Relaxed surfaces of V2O5 (C2/m)

Miller indices refer to the conventional cell with roughly a = 15.3 Å, b = 3.6 Å, c = 10.1 Å, beta = 110.0°. A slab's termination, or an adsorbate's site, needn't be the most stable one. Unless it was free, the lattice is the bulk crystal's, which may come from another functional.

A (201) slab (30 O and 12 V atoms), relaxed in r2SCAN:
42
Lattice="3.5648 0 0 -1.7824 14.7591 0 0 0 24.4334" pbc="T T F"
O 0 0.428 7.016
O 0 13.556 8.065
V 1.782 14.116 8.156
O 1.782 5.393 8.292
O 1.782 12.035 8.258
O 0 9.946 8.603
V 0 11.724 8.817
O 1.782 2.62 9.225
O 1.782 8.039 9.371
O 0 0.128 9.734
V 1.782 6.087 9.685
V 0 8.57 9.73
O 0 6.571 9.973
O 0 11.983 10.356
V 1.782 2.865 10.763
O 1.782 4.714 10.909
O 0 9.188 11.154
O 0 2.656 11.269
V 0 0.397 11.498
O 1.782 0.962 11.49
O 1.782 13.732 12.17
O 1.782 6.936 12.263
O 0 4.946 12.943
V 1.782 5.511 12.935
O 1.782 3.252 13.164
O 0 11.479 13.279
O 0 1.194 13.524
V 0 3.043 13.67
O 0 8.685 14.077
O 0 14.096 14.461
O 1.782 5.78 14.7
V 0 12.098 14.704
V 1.782 14.581 14.749
O 1.782 12.629 15.063
O 0 3.288 15.208
V 0 8.943 15.616
O 0 10.722 15.83
O 0 0.515 16.142
O 1.782 8.632 16.175
V 1.782 6.551 16.278
O 0 7.111 16.368
O 1.782 5.481 17.417

A (201) slab with H added as an adsorbate (1 H, 60 O and 24 V atoms, net moment 1 μB), relaxed in r2SCAN with the first 56 atoms held:
85
Lattice="7.1297 0 0 -1.7824 14.7591 0 0 0 24.4334" pbc="T T F"
O 0 0.428 5.766
O 3.565 0.428 5.766
O 0 13.556 6.815
O 3.565 13.556 6.815
V 1.782 14.116 6.906
V 5.347 14.116 6.906
O 1.782 5.393 7.042
O 5.347 5.393 7.042
O 1.782 12.035 7.008
O 5.347 12.035 7.008
O 0 9.946 7.353
O 3.565 9.946 7.353
V 0 11.724 7.567
V 3.565 11.724 7.567
O 1.782 2.62 7.975
O 5.347 2.62 7.975
O 1.782 8.039 8.121
O 5.347 8.039 8.121
V 1.782 6.087 8.435
V 5.347 6.087 8.435
O 0 0.128 8.484
O 3.565 0.128 8.484
V 0 8.57 8.48
V 3.565 8.57 8.48
O 0 6.571 8.723
O 3.565 6.571 8.723
O 0 11.983 9.106
O 3.565 11.983 9.106
V 1.782 2.865 9.513
V 5.347 2.865 9.513
O 1.782 4.714 9.659
O 5.347 4.714 9.659
O 0 9.188 9.904
O 3.565 9.188 9.904
O 0 2.656 10.019
O 3.565 2.656 10.019
V 0 0.397 10.248
V 3.565 0.397 10.248
O 1.782 0.962 10.24
O 5.347 0.962 10.24
O 1.782 13.732 10.92
O 5.347 13.732 10.92
O 1.782 6.936 11.013
O 5.347 6.936 11.013
O 0 4.946 11.693
O 3.565 4.946 11.693
V 1.782 5.511 11.685
V 5.347 5.511 11.685
O 1.782 3.252 11.914
O 5.347 3.252 11.914
O 0 11.479 12.029
O 3.565 11.479 12.029
O 0 1.194 12.274
O 3.565 1.194 12.274
V 0 3.043 12.42
V 3.565 3.043 12.42
O -0.049 8.654 12.845
O 3.616 8.654 12.845
O -0.001 14.08 13.2
O 3.566 14.081 13.206
O 5.347 5.799 13.497
V 0.001 12.094 13.453
V 3.563 12.094 13.453
V 1.781 14.577 13.486
V 5.348 14.576 13.486
O 1.783 5.87 13.558
O 1.782 12.617 13.815
O 5.347 12.606 13.823
O 0.03 3.286 13.967
O 3.535 3.287 13.967
V -0.028 8.93 14.38
V 3.593 8.93 14.38
O 0.028 10.696 14.58
O 3.536 10.696 14.58
O 0.006 0.514 14.879
O 3.558 0.515 14.88
O 1.782 8.568 14.909
V 1.783 6.594 15.036
O 5.347 8.63 14.964
V 5.347 6.516 15.057
O 0.008 7.099 15.18
O 3.556 7.1 15.179
H 1.793 4.43 16.031
O 5.345 5.397 16.16
O 1.784 5.37 16.268

A (201) slab with H added as an adsorbate (1 H, 60 O and 24 V atoms, net moment 1 μB), relaxed in r2SCAN with the first 56 atoms held:
85
Lattice="7.1297 0 0 -1.7824 14.7591 0 0 0 24.4334" pbc="T T F"
O 0 0.428 5.766
O 3.565 0.428 5.766
O 0 13.556 6.815
O 3.565 13.556 6.815
V 1.782 14.116 6.906
V 5.347 14.116 6.906
O 1.782 5.393 7.042
O 5.347 5.393 7.042
O 1.782 12.035 7.008
O 5.347 12.035 7.008
O 0 9.946 7.353
O 3.565 9.946 7.353
V 0 11.724 7.567
V 3.565 11.724 7.567
O 1.782 2.62 7.975
O 5.347 2.62 7.975
O 1.782 8.039 8.121
O 5.347 8.039 8.121
V 1.782 6.087 8.435
V 5.347 6.087 8.435
O 0 0.128 8.484
O 3.565 0.128 8.484
V 0 8.57 8.48
V 3.565 8.57 8.48
O 0 6.571 8.723
O 3.565 6.571 8.723
O 0 11.983 9.106
O 3.565 11.983 9.106
V 1.782 2.865 9.513
V 5.347 2.865 9.513
O 1.782 4.714 9.659
O 5.347 4.714 9.659
O 0 9.188 9.904
O 3.565 9.188 9.904
O 0 2.656 10.019
O 3.565 2.656 10.019
V 0 0.397 10.248
V 3.565 0.397 10.248
O 1.782 0.962 10.24
O 5.347 0.962 10.24
O 1.782 13.732 10.92
O 5.347 13.732 10.92
O 1.782 6.936 11.013
O 5.347 6.936 11.013
O 0 4.946 11.693
O 3.565 4.946 11.693
V 1.782 5.511 11.685
V 5.347 5.511 11.685
O 1.782 3.252 11.914
O 5.347 3.252 11.914
O 0 11.479 12.029
O 3.565 11.479 12.029
O 0 1.194 12.274
O 3.565 1.194 12.274
V 0 3.043 12.42
V 3.565 3.043 12.42
O -0.006 8.692 12.829
O 3.571 8.691 12.829
O 0.006 14.097 13.182
O 3.558 14.096 13.181
O 1.779 5.784 13.454
O 5.351 5.781 13.456
V 0.012 12.102 13.451
V 3.553 12.102 13.451
V 1.783 14.576 13.482
V 5.347 14.561 13.481
O 1.782 12.611 13.819
O 5.347 12.667 13.81
O 0 3.195 13.994
O 3.565 3.278 13.963
V -0.002 8.95 14.368
V 3.567 8.95 14.368
O -0.033 10.731 14.583
O 3.598 10.731 14.583
O 3.566 0.524 14.874
O 1.782 8.649 14.92
O 5.347 8.631 14.932
O -0.002 0.662 14.953
H 0 1.648 14.964
V 1.782 6.556 15.025
V 5.347 6.556 15.026
O 0.002 7.12 15.119
O 3.562 7.117 15.119
O 1.778 5.48 16.162
O 5.351 5.486 16.169

A (201) slab (60 O and 24 V atoms), relaxed in HSE06+D4 with the first 56 atoms held:
84
Lattice="7.1297 0 0 -1.7824 14.7591 0 0 0 24.4334" pbc="T T F"
O 0 0.428 5.766
O 3.565 0.428 5.766
O 0 13.556 6.815
O 3.565 13.556 6.815
V 1.782 14.116 6.906
V 5.347 14.116 6.906
O 1.782 5.393 7.042
O 5.347 5.393 7.042
O 1.782 12.035 7.008
O 5.347 12.035 7.008
O 0 9.946 7.353
O 3.565 9.946 7.353
V 0 11.724 7.567
V 3.565 11.724 7.567
O 1.782 2.62 7.975
O 5.347 2.62 7.975
O 1.782 8.039 8.121
O 5.347 8.039 8.121
V 1.782 6.087 8.435
V 5.347 6.087 8.435
O 0 0.128 8.484
O 3.565 0.128 8.484
V 0 8.57 8.48
V 3.565 8.57 8.48
O 0 6.571 8.723
O 3.565 6.571 8.723
O 0 11.983 9.106
O 3.565 11.983 9.106
V 1.782 2.865 9.513
V 5.347 2.865 9.513
O 1.782 4.714 9.659
O 5.347 4.714 9.659
O 0 9.188 9.904
O 3.565 9.188 9.904
O 0 2.656 10.019
O 3.565 2.656 10.019
V 0 0.397 10.248
V 3.565 0.397 10.248
O 1.782 0.962 10.24
O 5.347 0.962 10.24
O 1.782 13.732 10.92
O 5.347 13.732 10.92
O 1.782 6.936 11.013
O 5.347 6.936 11.013
O 0 4.946 11.693
O 3.565 4.946 11.693
V 1.782 5.511 11.685
V 5.347 5.511 11.685
O 1.782 3.252 11.914
O 5.347 3.252 11.914
O 0 11.479 12.029
O 3.565 11.479 12.029
O 0 1.194 12.274
O 3.565 1.194 12.274
V 0 3.043 12.42
V 3.565 3.043 12.42
O 0 8.762 12.78
O 3.565 8.762 12.78
O 0 14.099 13.202
O 3.565 14.099 13.202
O 1.783 5.776 13.43
O 5.347 5.776 13.43
V 0 12.115 13.425
V 3.565 12.115 13.425
V 1.782 14.579 13.477
V 5.347 14.579 13.477
O 1.782 12.639 13.764
O 5.347 12.639 13.764
O 0 3.274 13.939
O 3.565 3.274 13.939
V 0 8.986 14.303
V 3.565 8.986 14.303
O 0 10.749 14.548
O 3.565 10.749 14.548
O 1.783 8.662 14.85
O 5.347 8.662 14.85
O 0 0.493 14.859
O 3.565 0.493 14.859
V 1.783 6.623 14.958
V 5.347 6.623 14.958
O 0 7.159 14.999
O 3.565 7.159 14.999
O 1.783 5.628 16.141
O 5.347 5.628 16.141

A (201) slab with H added as an adsorbate (1 H, 60 O and 24 V atoms, net moment 1 μB), relaxed in HSE06+D4 with the first 56 atoms held:
85
Lattice="7.1297 0 0 -1.7824 14.7591 0 0 0 24.4334" pbc="T T F"
O 0 0.428 5.766
O 3.565 0.428 5.766
O 0 13.556 6.815
O 3.565 13.556 6.815
V 1.782 14.116 6.906
V 5.347 14.116 6.906
O 1.782 5.393 7.042
O 5.347 5.393 7.042
O 1.782 12.035 7.008
O 5.347 12.035 7.008
O 0 9.946 7.353
O 3.565 9.946 7.353
V 0 11.724 7.567
V 3.565 11.724 7.567
O 1.782 2.62 7.975
O 5.347 2.62 7.975
O 1.782 8.039 8.121
O 5.347 8.039 8.121
V 1.782 6.087 8.435
V 5.347 6.087 8.435
O 0 0.128 8.484
O 3.565 0.128 8.484
V 0 8.57 8.48
V 3.565 8.57 8.48
O 0 6.571 8.723
O 3.565 6.571 8.723
O 0 11.983 9.106
O 3.565 11.983 9.106
V 1.782 2.865 9.513
V 5.347 2.865 9.513
O 1.782 4.714 9.659
O 5.347 4.714 9.659
O 0 9.188 9.904
O 3.565 9.188 9.904
O 0 2.656 10.019
O 3.565 2.656 10.019
V 0 0.397 10.248
V 3.565 0.397 10.248
O 1.782 0.962 10.24
O 5.347 0.962 10.24
O 1.782 13.732 10.92
O 5.347 13.732 10.92
O 1.782 6.936 11.013
O 5.347 6.936 11.013
O 0 4.946 11.693
O 3.565 4.946 11.693
V 1.782 5.511 11.685
V 5.347 5.511 11.685
O 1.782 3.252 11.914
O 5.347 3.252 11.914
O 0 11.479 12.029
O 3.565 11.479 12.029
O 0 1.194 12.274
O 3.565 1.194 12.274
V 0 3.043 12.42
V 3.565 3.043 12.42
O -0.062 8.716 12.809
O 3.627 8.716 12.809
O -0.001 14.085 13.196
O 3.566 14.087 13.201
V 0.001 12.109 13.425
V 3.564 12.109 13.425
O 5.347 5.817 13.489
V 1.782 14.577 13.461
V 5.348 14.576 13.461
O 1.783 5.863 13.621
O 1.782 12.631 13.763
O 5.347 12.623 13.77
O 0.022 3.27 13.947
O 3.543 3.27 13.947
V -0.028 8.97 14.325
V 3.593 8.97 14.325
O 0.024 10.727 14.547
O 3.54 10.727 14.547
O 0.005 0.49 14.846
O 3.56 0.49 14.847
O 1.783 8.604 14.818
O 5.347 8.662 14.893
V 5.347 6.585 15.006
V 1.782 6.66 15.012
O 0.005 7.165 15.125
O 3.56 7.166 15.125
O 5.347 5.52 16.138
H 1.789 4.576 16.172
O 1.783 5.53 16.316
